Relaxed point defects in HfGe2O6 (C2/c)

Each is one defect in a periodic cell, named by the atoms that it adds and removes. Nearby atoms may have rearranged, and its site needn't be the most stable one. Unless it was free, the lattice is the bulk crystal's, which may come from another functional.

One interstitial N atom (Ge16Hf8NO48, charge +1), loosely relaxed in r2SCAN:
73
Lattice="-10.1874 0 0.0137 -1.8772 9.2965 5.3284 1.8772 9.2965 -5.3284" pbc="T T T"
O -4.591 9.564 -5.092
O -7.295 8.813 -4.633
Hf -8.749 10.342 -4.055
Ge -1.549 8.388 -4.041
Ge -5.621 8.689 -3.979
O -5.057 7.041 -3.864
O 0.083 8.773 -3.419
O -2.715 9.188 -2.984
O -5.507 9.423 -2.397
O -0.594 13.826 -2.35
O -8.321 9.949 -2.019
O -3.34 14.532 -1.975
O -0.816 4.013 -1.861
O -3.269 5.291 -1.929
Ge -1.649 15.149 -1.875
O -8.099 7.14 -1.56
O -0.871 6.999 -1.48
Hf -9.638 8.343 -1.41
Ge -2.675 9.831 -1.354
Ge -6.679 10.235 -1.364
O -3.346 11.447 -1.357
O -6.248 2.584 -1.322
Hf -4.631 3.694 -1.331
Ge -7.715 5.457 -1.33
Ge -7.678 14.733 -1.256
Ge -1.621 5.46 -1.22
O -6.263 11.921 -1.24
Hf -4.582 12.945 -1.223
O -6.048 5.252 -0.696
O -0.978 9.79 -0.734
O -6.006 14.543 -0.623
O -3.561 8.686 -0.315
O -1.7 14.131 -0.168
O -8.808 4.817 -0.113
O -8.83 14.051 -0.115
O -6.478 9.542 0.229
O -1.618 5.204 0.503
O -9.207 8.743 0.617
O -4.205 4.094 0.684
O -4.21 13.267 0.824
N -1.729 14.593 1.001
O -9.1 11.5 1.129
O -9.086 2.253 1.162
Hf -0.437 10.259 1.233
O -3.879 15.99 1.199
O -1.912 2.326 1.314
Ge -2.525 3.943 1.333
Hf -5.699 5.562 1.321
Ge -7.545 8.65 1.289
Ge -8.651 3.917 1.39
O -6.968 7.003 1.378
Ge -3.426 8.408 1.409
O -1.919 11.532 1.381
Ge -8.64 13.161 1.38
Hf -5.574 14.965 1.366
O -3.953 6.712 1.734
Ge -2.675 13.041 1.741
O -6.978 4.107 2.018
O -1.759 8.684 1.962
O -6.989 13.456 2.002
O -4.498 9.46 2.309
O -9.766 4.662 2.518
O -9.835 13.883 2.482
O -7.417 9.321 2.897
O -10.172 9.93 3.287
O -10.02 7.113 3.892
Ge -8.526 10.19 3.946
O -5.126 11.638 3.91
Hf -11.465 8.411 4.024
Ge -4.438 10.034 3.975
O -2.892 7.286 4.165
O -2.751 9.959 4.589
O -5.448 9.013 4.985

One interstitial N atom (Ge16Hf8NO48, charge +3), loosely relaxed in r2SCAN:
73
Lattice="-10.1874 0 0.0137 -1.8772 9.2965 5.3284 1.8772 9.2965 -5.3284" pbc="T T T"
O -4.594 9.473 -5.005
O -7.324 8.77 -4.573
Ge -1.636 8.638 -4.069
Hf -8.723 10.325 -4.021
Ge -5.66 8.639 -3.888
O -5.146 6.973 -3.765
O 0.025 8.819 -3.418
O -2.775 9.306 -2.924
O -0.584 13.809 -2.37
O -0.589 4.339 -2.332
O -5.56 9.38 -2.309
O -3.162 5.242 -2.027
O -8.35 9.994 -1.987
O -3.27 14.522 -1.993
O -8.122 7.222 -1.509
Hf -4.589 3.715 -1.437
O -0.92 7.086 -1.441
Hf -9.688 8.437 -1.378
Ge -1.531 5.488 -1.307
Ge -7.649 5.57 -1.319
Ge -2.683 9.907 -1.292
Ge -6.709 10.25 -1.304
O -3.321 11.526 -1.266
O -6.266 11.937 -1.26
Hf -4.602 12.97 -1.251
Ge -7.625 14.729 -1.312
O -0.977 16.424 -1.064
O -5.979 5.156 -0.784
O -0.999 9.841 -0.653
O -5.963 14.584 -0.656
O -8.729 4.701 -0.252
O -3.612 8.764 -0.29
O -8.789 13.928 -0.258
O -1.453 4.991 0.358
O -6.582 9.691 0.356
O -4.119 4.066 0.574
O -1.365 14.3 0.593
O -9.25 8.764 0.663
O -4.275 13.26 0.824
O -3.98 16.262 1.016
O -6.909 6.934 1.135
O -9.094 2.264 1.164
O -9.292 11.598 1.248
O -1.925 2.276 1.252
Ge -8.627 3.921 1.324
Ge -2.468 3.907 1.301
Hf -5.658 5.484 1.261
Ge -7.568 8.561 1.274
Hf -0.491 10.236 1.345
Ge -8.588 13.179 1.297
Hf -5.518 15.085 1.298
Ge -3.395 8.405 1.393
O -3.876 6.665 1.619
O -2.249 11.219 1.584
N -1.225 14.771 1.602
O -6.947 4.089 1.973
O -1.75 8.573 2.023
O -6.962 13.453 1.954
Ge -3.397 12.404 2.1
O -9.693 4.79 2.404
O -4.576 9.198 2.42
O -9.699 14.123 2.383
O -7.462 8.911 2.985
Ge -3.5 5.895 3.264
O -10.125 9.877 3.357
O -4.62 11.789 3.378
Ge -4.34 10.049 3.93
O -7.74 11.585 3.924
O -9.975 7.106 3.961
Ge -8.435 9.974 3.986
Hf -11.437 8.349 4.087
O -2.701 9.908 4.58
O -5.543 9.605 5.103

One interstitial N atom (Ge16Hf8NO48, charge -2, atomic moments summing to 0.7 μB), loosely relaxed in r2SCAN:
73
Lattice="-10.1874 0 0.0137 -1.8772 9.2965 5.3284 1.8772 9.2965 -5.3284" pbc="T T T"
O -4.729 9.459 -5.186
O -7.416 8.728 -4.615
Ge -5.695 8.523 -4.083
Hf -8.776 10.326 -3.982
Ge -1.679 8.534 -3.909
O -0.08 11.585 -3.783
O 0.041 8.733 -3.369
O -2.644 9.473 -2.807
O -5.591 9.145 -2.443
O -0.536 14.017 -2.36
O -3.188 5.204 -1.971
O -8.311 9.935 -1.98
O -3.319 14.622 -1.984
O -3.052 11.841 -1.616
Ge -1.481 5.239 -1.41
O -0.784 6.851 -1.389
O -8.025 7.28 -1.368
Hf -9.698 8.325 -1.357
Ge -6.629 10.049 -1.366
O -3.165 2.428 -1.327
Hf -4.638 3.719 -1.312
Ge -7.566 5.601 -1.316
O -6.056 11.693 -1.306
Hf -4.607 13.007 -1.335
Ge -1.679 14.894 -1.328
O -8.454 16.159 -1.275
Ge -2.543 10.221 -1.164
Ge -7.757 14.548 -1.245
O -6.167 2.529 -1.024
O -5.925 5.33 -0.664
O -0.83 9.839 -0.721
O -6.049 14.499 -0.688
O -3.636 9.074 -0.359
O -8.705 4.706 -0.294
O -8.627 13.389 -0.269
O -1.417 4.74 0.275
O -6.504 9.447 0.276
O -1.675 14.375 0.321
O -4.117 13.337 0.643
O -4.161 4.139 0.736
O -9.269 8.733 0.685
O -2.415 11.117 0.843
O -9.16 2.285 1.138
Ge -2.316 12.943 1.22
Ge -8.604 3.936 1.287
Hf -5.562 5.694 1.343
O -4.074 6.949 1.297
Ge -7.607 8.581 1.341
Ge -3.531 8.614 1.331
Hf -0.47 10.273 1.329
N -0.461 12.356 1.306
Hf -5.56 14.835 1.337
O -4.115 16.181 1.299
Ge -2.515 3.938 1.393
O -7.092 6.91 1.388
O -7.02 16.166 1.363
Ge -8.809 12.958 1.458
O -6.959 4.125 1.947
O -8.725 11.131 1.86
O -1.866 8.733 1.988
O -7.009 13.341 2.039
O -9.704 4.737 2.403
O -4.622 9.491 2.398
O -9.454 14.381 2.363
O -2.484 13.373 2.948
O -7.497 9.065 3.023
O -10.301 9.842 3.394
Ge -8.581 10.22 3.83
Hf -1.432 8.327 4.028
Ge -4.487 10.075 4.044
O -3.101 7.278 4.056
O -2.806 9.943 4.657
O -5.533 9.165 5.11

One interstitial N atom (Ge16Hf8NO48, atomic moments summing to 0.8 μB), loosely relaxed in r2SCAN:
73
Lattice="-10.1874 0 0.0137 -1.8772 9.2965 5.3284 1.8772 9.2965 -5.3284" pbc="T T T"
O -4.767 9.497 -4.877
O -7.45 8.666 -4.573
Hf 1.381 10.275 -3.954
Ge -5.795 8.424 -3.929
Ge -1.695 8.577 -3.924
O -0.03 8.734 -3.252
O -2.794 9.318 -2.772
O -0.445 4.674 -2.507
O -0.461 13.709 -2.504
O -5.657 8.803 -2.218
O -3.176 14.518 -2.057
O -3.235 5.216 -2.037
O -8.768 11.136 -1.902
N -8.204 9.93 -1.84
O -2.932 11.84 -1.468
Hf -4.641 3.656 -1.417
Ge -1.583 5.367 -1.369
Ge -7.651 5.476 -1.379
O -8.22 7.128 -1.375
Hf -4.561 12.968 -1.403
Ge -1.5 14.607 -1.414
Ge -7.621 14.776 -1.392
O -6.072 2.345 -1.263
Hf 0.384 8.264 -1.258
O -0.958 16.258 -1.293
Ge -2.57 10.15 -1.248
O -5.851 11.537 -1.208
O -1.096 7.032 -1.138
Ge -6.454 9.908 -1.109
O -5.989 5.242 -0.756
O -5.965 14.489 -0.756
O -0.925 9.853 -0.61
O -8.701 4.497 -0.371
O -8.716 13.857 -0.369
O -3.745 9.468 -0.123
O -1.404 4.583 0.179
O -1.358 13.922 0.188
O -6.46 9.347 0.543
O -4.195 4.068 0.601
O -4.137 13.379 0.628
O -9.272 8.72 0.755
O -4.089 6.93 1.123
O -2.176 2.052 1.175
O -9.206 2.246 1.169
Ge -2.549 3.746 1.221
O -4.073 16.21 1.216
Ge -8.599 3.879 1.264
Hf -5.532 5.621 1.27
O -9.213 11.587 1.261
Ge -2.488 13.15 1.284
Ge -8.62 13.228 1.257
Hf -5.527 14.905 1.271
O -7.093 16.081 1.304
O -7.138 6.749 1.419
Ge -3.568 8.579 1.39
Hf -10.655 10.285 1.418
Ge -7.648 8.414 1.457
O -2.026 11.481 1.479
O -6.927 4.017 1.921
O -6.946 13.342 1.902
O -1.885 8.727 2.004
O -9.62 4.858 2.304
O -9.631 14.219 2.295
O -4.643 9.253 2.589
O -7.575 8.954 3.118
O -10.227 9.892 3.422
O -4.94 11.78 3.801
O -10.026 7.141 3.899
Hf -1.428 8.302 4.017
Ge -8.569 10.012 4.106
Ge -4.465 10.127 4.102
O -2.8 9.825 4.681
O -5.624 9.342 5.171

One interstitial N atom (Ge16Hf8NO48, charge +2, atomic moments summing to 0.7 μB), loosely relaxed in r2SCAN:
73
Lattice="-10.1874 0 0.0137 -1.8772 9.2965 5.3284 1.8772 9.2965 -5.3284" pbc="T T T"
O -4.585 9.448 -5.02
O -7.319 8.777 -4.573
Ge -1.632 8.635 -4.061
Hf -8.72 10.348 -4.041
Ge -5.658 8.632 -3.895
O -5.14 6.969 -3.765
O 0.021 8.872 -3.413
O -2.775 9.289 -2.908
O -5.55 9.373 -2.314
O -0.574 13.785 -2.327
O -0.598 4.238 -2.192
O -3.156 5.259 -2.019
O -8.345 9.997 -2.002
O -3.295 14.477 -1.953
Ge -1.637 15.116 -1.893
O -0.89 7.079 -1.512
Hf -4.581 3.733 -1.429
Ge -7.64 5.552 -1.359
O -8.092 7.231 -1.443
Hf -9.667 8.425 -1.384
Ge -1.505 5.482 -1.312
Ge -2.693 9.845 -1.255
Ge -6.708 10.244 -1.317
O -6.28 11.932 -1.269
Ge -7.63 14.681 -1.308
O -3.367 11.452 -1.219
Hf -4.598 12.941 -1.216
O -1.018 16.53 -1.136
O -5.967 5.172 -0.757
O -0.996 9.827 -0.647
O -5.964 14.566 -0.65
O -3.57 8.65 -0.264
O -8.765 13.819 -0.286
O -8.698 4.7 -0.245
O -6.566 9.672 0.336
O -1.615 14.316 0.29
O -1.509 5.18 0.412
O -4.1 4.062 0.587
O -9.241 8.765 0.663
O -4.287 13.246 0.851
O -3.994 16.267 1
N -1.419 15.103 1.138
O -9.045 2.242 1.161
O -1.841 2.377 1.21
O -6.884 6.939 1.206
Ge -8.59 3.906 1.321
Ge -2.441 3.99 1.311
Hf -5.636 5.482 1.287
Ge -7.56 8.562 1.271
Hf -0.496 10.251 1.346
O -9.277 11.588 1.298
Ge -8.618 13.201 1.338
Hf -5.519 15.065 1.309
Ge -3.372 8.316 1.439
O -2.259 11.197 1.587
O -3.876 6.603 1.719
O -6.922 4.067 1.99
O -1.718 8.562 2.018
O -6.957 13.449 1.962
Ge -3.369 12.415 2.127
O -9.672 4.778 2.388
O -4.554 9.19 2.404
O -9.679 14.184 2.355
O -7.446 8.976 2.97
O -10.123 9.875 3.364
O -4.654 11.767 3.36
Ge -4.338 10.044 3.914
O -10.01 7.054 3.984
Ge -8.438 10.006 3.986
O -7.761 11.622 3.971
Hf -11.431 8.348 4.084
O -2.694 9.929 4.57
O -5.524 9.609 5.112

One interstitial F atom (FGe16Hf8O48, charge +1), loosely relaxed in r2SCAN:
73
Lattice="-10.1874 0 0.0137 -1.8772 9.2965 5.3284 1.8772 9.2965 -5.3284" pbc="T T T"
O -4.641 9.571 -5.012
O -7.35 8.775 -4.653
Ge -1.591 8.389 -3.993
Ge -5.687 8.602 -3.993
Hf 1.408 10.298 -4.019
O -5.086 6.962 -3.94
O -0.108 11.546 -3.883
O 0.047 8.722 -3.353
O -2.737 9.185 -2.921
O -0.504 4.354 -2.426
O -5.605 9.221 -2.356
O -0.385 13.971 -2.396
O -3.196 5.234 -1.979
O -8.37 9.94 -1.992
O -3.208 14.411 -1.916
Ge -1.503 5.363 -1.388
Ge -2.621 9.936 -1.351
Ge -6.713 10.139 -1.353
O -3.273 11.545 -1.429
O -6.258 11.821 -1.351
Hf -4.646 3.771 -1.27
Ge -7.603 5.593 -1.282
O -0.903 6.999 -1.334
O -8.079 7.265 -1.271
Hf -9.703 8.367 -1.307
Hf -4.653 12.925 -1.32
Ge -7.66 14.711 -1.337
Ge -1.529 14.664 -1.263
O -3.203 2.455 -1.229
O -6.241 2.616 -1.171
O -0.966 9.835 -0.661
O -5.992 14.544 -0.697
O -5.956 5.37 -0.581
O -8.704 4.649 -0.294
O -3.642 8.923 -0.289
O -8.709 13.798 -0.269
F -0.514 15.973 -0.217
O -1.368 4.751 0.247
O -1.46 13.637 0.161
O -6.544 9.586 0.296
O -4.116 4.259 0.742
O -9.25 8.802 0.734
O -4.262 13.258 0.694
O -9.146 2.25 1.149
O -3.9 15.999 1.208
Ge -8.621 3.902 1.285
Ge -2.613 12.963 1.313
Hf -5.551 14.918 1.325
Ge -2.451 3.93 1.353
Ge -7.576 8.67 1.38
Ge -3.469 8.813 1.426
Hf -10.658 10.276 1.388
O -2.216 11.259 1.418
O -9.321 11.675 1.421
Ge -8.645 13.285 1.398
Hf -5.613 5.615 1.467
O -6.911 7.055 1.54
O -3.91 7.032 1.836
O -6.95 4.137 1.961
O -1.807 8.72 2.022
O -6.968 13.422 2.035
O -9.672 4.78 2.37
O -4.647 9.658 2.372
O -9.605 14.377 2.38
O -7.485 9.441 2.949
O -3.42 7.122 3.265
O -10.266 9.87 3.425
O -10.109 7.065 3.865
Hf -1.439 8.253 4.026
Ge -8.615 10.234 4.043
Ge -4.543 10.098 4.077
O -2.87 9.776 4.656
O -5.546 9.043 5.047

One interstitial F atom (FGe16Hf8O48, atomic moments summing to 0.9 μB), loosely relaxed in r2SCAN:
73
Lattice="-10.1874 0 0.0137 -1.8772 9.2965 5.3284 1.8772 9.2965 -5.3284" pbc="T T T"
O -4.64 9.523 -4.957
O -7.343 8.784 -4.605
Ge -1.618 8.465 -3.966
Hf -8.778 10.271 -3.952
O -5.133 6.901 -3.93
Ge -5.697 8.554 -3.945
O -0.108 11.521 -3.839
O 0.035 8.702 -3.318
O -2.735 9.249 -2.866
O -0.452 4.588 -2.473
O -0.397 14.004 -2.445
O -5.619 9.13 -2.295
O -3.211 5.229 -1.985
O -3.205 14.432 -1.974
O -8.351 9.887 -1.935
O -3.091 2.446 -1.367
Ge -1.54 5.407 -1.364
O -3.168 11.622 -1.411
Ge -7.617 14.748 -1.354
Hf -4.607 3.685 -1.322
Ge -7.623 5.46 -1.339
O -8.186 7.109 -1.337
Hf -9.717 8.327 -1.27
Ge -2.591 9.986 -1.286
Ge -6.692 10.09 -1.288
O -6.167 11.749 -1.265
Hf -4.609 12.932 -1.327
Ge -1.536 14.735 -1.321
O -6.136 2.466 -1.23
O -1.026 7.067 -1.222
O -5.966 5.266 -0.665
O -5.955 14.541 -0.705
O -0.929 9.857 -0.628
O -8.67 4.471 -0.334
O -8.631 13.734 -0.336
O -3.651 9.067 -0.231
F -0.179 15.89 -0.128
O -1.45 13.748 0.124
O -1.366 4.662 0.21
O -6.579 9.496 0.352
O -4.134 4.105 0.697
O -4.208 13.3 0.701
O -9.277 8.713 0.756
O -3.961 16.086 1.202
O -9.164 2.232 1.27
Ge -8.591 3.873 1.308
Ge -2.47 3.895 1.341
O -9.211 11.554 1.327
Ge -2.545 13.076 1.319
Ge -8.591 13.187 1.324
Hf -5.54 14.912 1.318
Hf -5.571 5.585 1.375
O -4 6.853 1.401
Ge -7.612 8.536 1.399
Ge -3.498 8.544 1.425
Hf -10.669 10.251 1.422
O -7.013 6.897 1.467
O -2.07 11.409 1.51
O -6.923 4.048 1.963
O -1.83 8.686 2.046
O -6.928 13.367 1.986
O -9.612 4.856 2.332
O -9.609 14.198 2.337
O -4.606 9.496 2.393
O -7.497 9.195 3.013
O -10.244 9.856 3.446
O -3.347 7.22 3.585
O -9.997 7.121 3.858
Ge -4.471 10.073 4.042
Hf -11.612 8.217 4.087
Ge -8.577 10.106 4.061
O -2.822 9.786 4.693
O -5.554 9.202 5.112

One interstitial F atom (FGe16Hf8O48, charge +2, atomic moments summing to 0.8 μB), loosely relaxed in r2SCAN:
73
Lattice="-10.1874 0 0.0137 -1.8772 9.2965 5.3284 1.8772 9.2965 -5.3284" pbc="T T T"
O -4.646 9.583 -4.965
O -7.348 8.755 -4.674
Ge -1.572 8.296 -3.974
Ge -5.687 8.55 -4.001
Hf 1.409 10.289 -4.004
O -0.137 11.5 -3.848
O 0.06 8.682 -3.349
O -2.718 9.081 -2.894
O -0.523 4.228 -2.388
O -0.391 13.936 -2.383
O -5.617 9.058 -2.328
O -3.179 5.189 -1.988
O -8.352 9.915 -1.99
O -3.215 14.452 -1.891
O -3.131 11.651 -1.585
Ge -1.493 5.312 -1.376
Ge -2.573 10.006 -1.428
Ge -6.683 10.052 -1.358
O -6.175 11.717 -1.42
Hf -4.65 12.894 -1.374
Ge -7.611 5.619 -1.273
O -0.852 6.933 -1.346
Hf -9.699 8.345 -1.316
Ge -7.667 14.699 -1.341
Hf -4.661 3.787 -1.247
O -8.047 7.3 -1.225
Ge -1.541 14.577 -1.238
O -3.247 2.445 -1.11
O -6.265 2.643 -1.132
O -0.935 9.845 -0.664
O -5.996 14.494 -0.718
O -5.967 5.377 -0.578
O -8.729 4.685 -0.294
O -3.672 9.231 -0.254
O -8.725 13.806 -0.265
F -0.619 15.946 -0.342
O -1.464 13.578 0.208
O -1.36 4.696 0.258
O -6.532 9.633 0.333
O -4.299 13.173 0.675
O -4.111 4.301 0.765
O -9.21 8.81 0.759
O -9.163 2.242 1.11
O -3.868 15.903 1.221
Ge -8.651 3.897 1.265
Ge -2.665 12.965 1.318
Hf -5.557 14.87 1.306
O -6.963 16.208 1.304
Ge -2.457 3.889 1.358
Ge -7.522 8.688 1.418
Ge -3.318 9.593 1.409
Hf -10.54 10.23 1.373
O -2.319 11.191 1.392
Ge -8.664 13.338 1.414
Hf -5.641 5.606 1.462
O -9.371 11.737 1.455
O -6.909 7.061 1.582
O -3.985 7.134 1.828
O -6.972 4.14 1.941
O -1.831 8.826 2.022
O -6.986 13.417 2.053
O -9.701 4.726 2.386
O -4.689 9.688 2.445
O -9.619 14.452 2.373
O -3.399 7.069 3.007
O -7.47 9.481 2.977
O -10.231 9.863 3.427
O -10.137 7.05 3.839
Hf -11.595 8.302 4.02
Ge -8.596 10.254 4.092
Ge -4.596 10.092 4.172
O -2.895 9.758 4.666
O -5.552 8.931 5.055

One interstitial F atom (FGe16Hf8O48, charge +3), loosely relaxed in r2SCAN:
73
Lattice="-10.1874 0 0.0137 -1.8772 9.2965 5.3284 1.8772 9.2965 -5.3284" pbc="T T T"
O -4.736 9.703 -4.701
O -7.34 8.733 -4.46
O -5.051 6.928 -3.951
O -7.428 11.592 -3.931
Ge -1.643 8.392 -3.801
Ge -5.677 8.539 -3.761
Hf -8.773 10.21 -3.722
O -0.208 11.351 -3.692
O 0.003 8.662 -3.153
O -0.339 4.643 -2.59
O -2.809 9.016 -2.64
O -3.132 5.105 -2.088
O -5.686 8.919 -2.051
O -3.173 14.523 -2.054
O -8.347 9.835 -1.741
O -3.047 11.718 -1.574
Ge -1.508 14.463 -1.475
Hf -4.636 3.736 -1.423
Ge -1.479 5.335 -1.421
Ge -7.682 5.428 -1.436
Hf -4.625 12.901 -1.423
Ge -7.614 14.756 -1.442
Ge -2.603 10.054 -1.258
O -6.08 11.66 -1.269
O -8.246 7.05 -1.204
O -1.045 6.992 -1.145
Hf -9.762 8.263 -1.135
Ge -6.676 10.03 -1.107
O -2.963 2.615 -0.872
F -0.911 16.099 -0.891
O -6.005 5.194 -0.767
O -5.961 14.52 -0.778
O -8.613 4.258 -0.497
O -0.985 9.827 -0.48
O -8.664 13.693 -0.495
O -3.775 9.5 -0.019
O -1.316 13.597 0.032
O -3.79 18.555 0.011
O -1.276 4.498 0.113
O -4.198 4.134 0.638
O -6.652 9.728 0.624
O -4.161 13.283 0.594
O -9.259 8.719 0.913
Ge -2.521 3.589 0.957
O -3.72 6.573 1.032
Ge -8.685 3.903 1.22
Ge -2.52 13.136 1.233
Ge -8.61 13.286 1.212
Hf -5.512 14.908 1.236
O -3.895 16.022 1.202
Hf -5.667 5.485 1.276
O -6.868 6.965 1.367
O -9.329 11.695 1.364
Ge -7.564 8.545 1.547
Hf -10.522 10.224 1.494
Ge -3.342 9.869 1.624
O -2.238 11.366 1.559
O -6.984 4.047 1.896
O -6.945 13.378 1.891
O -2.87 6.48 1.987
O -9.537 5.113 2.167
O -9.564 14.415 2.169
O -1.952 8.943 2.257
O -2.307 4.632 2.557
O -4.7 9.783 2.694
O -7.554 8.829 3.277
O -10.137 9.876 3.55
O -10.162 7.074 3.992
O -7.785 11.59 3.99
Hf -11.498 8.432 4.2
Ge -8.451 10.004 4.235
Ge -4.52 10.181 4.42
O -2.862 9.733 4.898

One interstitial Fe atom (FeGe16Hf8O48, charge +2, atomic moments summing to 3.9 μB), loosely relaxed in r2SCAN:
73
Lattice="-10.1874 0 0.0137 -1.8772 9.2965 5.3284 1.8772 9.2965 -5.3284" pbc="T T T"
O -4.773 9.7 -5.018
O -7.391 8.566 -4.555
Ge -1.626 8.456 -4.015
Hf 1.352 10.253 -3.972
O -5.05 7.02 -3.916
Ge -5.665 8.651 -3.934
O -0.176 11.448 -3.884
O 0.038 8.625 -3.364
O -2.812 9.114 -2.902
O -0.378 4.721 -2.548
O -0.464 13.845 -2.455
O -5.611 9.351 -2.336
O -3.173 5.239 -2.047
O -3.291 14.356 -1.979
O -8.405 9.874 -1.946
Ge -1.62 14.876 -1.627
O -8.237 7.058 -1.507
O -6.141 2.566 -1.442
Hf -4.543 3.722 -1.391
Ge -1.51 5.395 -1.385
Ge -7.608 14.842 -1.404
Ge -7.651 5.43 -1.329
Hf 0.437 8.303 -1.301
Ge -2.753 9.772 -1.281
Ge -6.767 10.182 -1.293
O -3.426 11.384 -1.324
Hf -4.68 12.863 -1.312
O -1.052 7.055 -1.159
O -6.392 11.885 -1.217
O -0.773 16.332 -1.004
O -5.983 5.261 -0.711
O -1.043 9.79 -0.69
O -5.989 14.559 -0.731
O -8.712 4.469 -0.324
O -3.657 8.657 -0.237
O -8.744 14.253 -0.125
O -1.36 4.554 0.143
O -1.465 14.216 0.11
O -6.546 9.526 0.313
O -4.146 4.116 0.634
O -4.171 13.351 0.643
O -9.254 8.741 0.697
Fe -10.185 15.561 0.753
O -9.129 11.567 1.034
O -3.889 16.07 1.084
O -9.198 2.185 1.249
Hf -0.481 10.325 1.24
Ge -2.487 13.261 1.218
Ge -8.651 3.836 1.318
Ge -2.489 3.833 1.276
Hf -5.629 5.537 1.347
O -1.916 11.62 1.345
Ge -8.499 13.15 1.279
Hf -5.504 14.983 1.26
O -6.985 6.924 1.377
Ge -7.585 8.571 1.353
Ge -3.501 8.358 1.48
O -3.943 6.671 1.872
O -6.867 13.399 1.895
O -6.978 4.044 1.956
O -1.833 8.744 2.008
O -9.575 14.217 2.272
O -9.711 4.77 2.376
O -4.583 9.37 2.417
O -7.477 9.17 2.995
O -10.188 10.021 3.298
O -9.945 7.223 3.788
O -4.957 11.742 3.879
Hf -11.432 8.482 3.978
Ge -4.444 10.084 4.012
Ge -8.519 10.196 3.963
O -2.772 9.862 4.65
O -5.547 9.274 5.109

One interstitial Fe atom (FeGe16Hf8O48, charge +4, atomic moments summing to 2 μB), loosely relaxed in r2SCAN:
73
Lattice="-10.1874 0 0.0137 -1.8772 9.2965 5.3284 1.8772 9.2965 -5.3284" pbc="T T T"
O -7.491 7.802 -4.408
Ge -1.649 8.393 -3.969
O -7.401 11.458 -4.05
O -4.892 6.935 -3.873
Ge -5.792 8.379 -3.823
Hf 1.175 10.37 -3.82
O -0.33 11.519 -3.725
O -0.015 8.658 -3.287
O -2.904 9.004 -2.897
O -0.291 4.771 -2.556
O -0.387 13.982 -2.458
O -5.712 9.28 -2.36
O -3.102 5.139 -2.058
O -3.25 14.346 -1.982
O -8.438 9.872 -1.889
Ge -1.611 15.02 -1.755
Ge -7.553 14.917 -1.533
Ge -1.458 5.348 -1.364
O -8.228 7.076 -1.417
O -3.445 11.325 -1.411
Hf -4.654 12.814 -1.369
O -3.038 2.443 -1.301
Hf -4.52 3.698 -1.323
Ge -7.668 5.449 -1.342
Hf 0.409 8.268 -1.255
Ge -2.785 9.715 -1.294
Ge -6.797 10.158 -1.246
O -6.361 11.842 -1.224
O -6.055 2.467 -1.062
O -1.072 7.015 -1.092
O -0.631 16.337 -0.941
O -6.002 5.254 -0.721
O -1.075 9.753 -0.717
O -6.035 14.501 -0.726
O -8.672 4.353 -0.415
O -3.662 8.673 -0.153
O -8.765 14.433 -0.126
O -7.6 0.078 0.013
O -1.272 4.438 0.124
O -1.343 14.354 0.111
O -6.542 9.514 0.36
O -4.095 4.266 0.64
O -4.069 13.353 0.57
Fe -10.128 15.48 0.584
O -9.257 8.781 0.722
O -9.113 11.654 0.927
O -3.813 15.993 1.086
Hf -0.463 10.373 1.16
O -1.863 11.699 1.225
Ge -2.414 13.328 1.216
Ge -8.644 3.786 1.258
Ge -2.464 3.925 1.3
Ge -8.484 13.208 1.252
Hf -5.406 14.871 1.266
Hf -5.663 5.559 1.352
O -7.022 6.927 1.446
Ge -7.604 8.581 1.401
Ge -3.448 8.451 1.565
O -6.974 4.036 1.923
O -3.948 6.763 1.999
O -6.889 13.352 1.953
O -1.793 8.834 2.121
O -9.584 14.362 2.164
O -9.696 4.74 2.324
O -4.543 9.448 2.494
O -7.503 9.171 3.063
O -10.171 10.207 3.171
O -9.944 7.259 3.626
Ge -8.571 10.194 3.99
Hf -11.246 8.659 4.065
Ge -4.418 10.073 4.12
O -2.734 9.812 4.82
O -5.561 9.24 5.164

One interstitial Fe atom (FeGe16Hf8O48, atomic moments summing to 3.8 μB), loosely relaxed in r2SCAN:
73
Lattice="-10.1874 0 0.0137 -1.8772 9.2965 5.3284 1.8772 9.2965 -5.3284" pbc="T T T"
O -4.703 9.479 -4.858
O -7.432 8.565 -4.54
O -7.247 11.424 -3.976
Ge -1.752 8.607 -3.877
Hf 1.355 10.262 -3.9
O -0.077 11.566 -3.871
Ge -5.749 8.534 -3.833
O -0.067 8.748 -3.246
O -2.81 9.419 -2.731
O -0.462 4.985 -2.593
O -0.406 14.047 -2.57
O -3.269 5.261 -2.065
O -5.764 8.89 -2.133
O -3.215 14.577 -2.11
O -8.361 9.844 -1.893
Hf -4.633 3.649 -1.477
Ge -7.767 14.323 -1.49
Ge -1.571 14.777 -1.474
Ge -1.634 5.555 -1.41
O -5.79 11.568 -1.399
O -2.895 11.927 -1.413
Hf -4.545 13.027 -1.427
Ge -7.75 5.425 -1.318
O -6.067 2.356 -1.197
Hf 0.376 8.369 -1.186
Ge -6.704 10.104 -1.232
Ge -2.579 10.229 -1.195
O -8.39 7.05 -1.147
O -1.232 7.23 -1.121
O -8.651 15.866 -1.093
O -8.225 12.667 -1.003
O -6.031 5.22 -0.78
O -6.073 14.468 -0.782
O -0.932 9.965 -0.538
O -8.647 4.183 -0.45
O -3.738 0.164 -0.074
O -3.724 9.548 -0.046
O -1.367 4.647 0.063
O -1.307 14.073 0.12
O -6.693 9.7 0.474
O -4.13 4.109 0.576
O -4.082 13.508 0.588
O -9.336 8.735 0.841
Ge -8.505 13.084 0.826
Fe -9.172 15.413 0.905
O -3.982 6.896 1.075
Ge -8.55 3.782 1.246
Ge -2.476 3.921 1.211
Hf -5.522 5.658 1.185
Hf -5.612 14.874 1.233
O -4.24 16.291 1.213
O -6.963 6.954 1.32
Ge -2.427 13.321 1.275
Ge -7.644 8.553 1.42
Ge -3.56 8.557 1.39
O -9.15 11.524 1.402
O -7.216 16.117 1.398
Hf -10.667 10.359 1.488
O -1.951 11.669 1.568
O -6.889 4.072 1.878
O -6.849 13.248 1.856
O -9.523 5.008 2.081
O -1.902 8.759 2.068
O -9.75 14.344 2.33
O -4.69 9.198 2.575
O -7.567 8.949 3.133
O -10.21 9.768 3.497
O -4.925 11.757 3.815
Hf -1.482 8.281 4.04
O -3.096 7.176 4.074
Ge -8.536 10.028 4.125
Ge -4.486 10.092 4.069
O -2.814 9.827 4.722
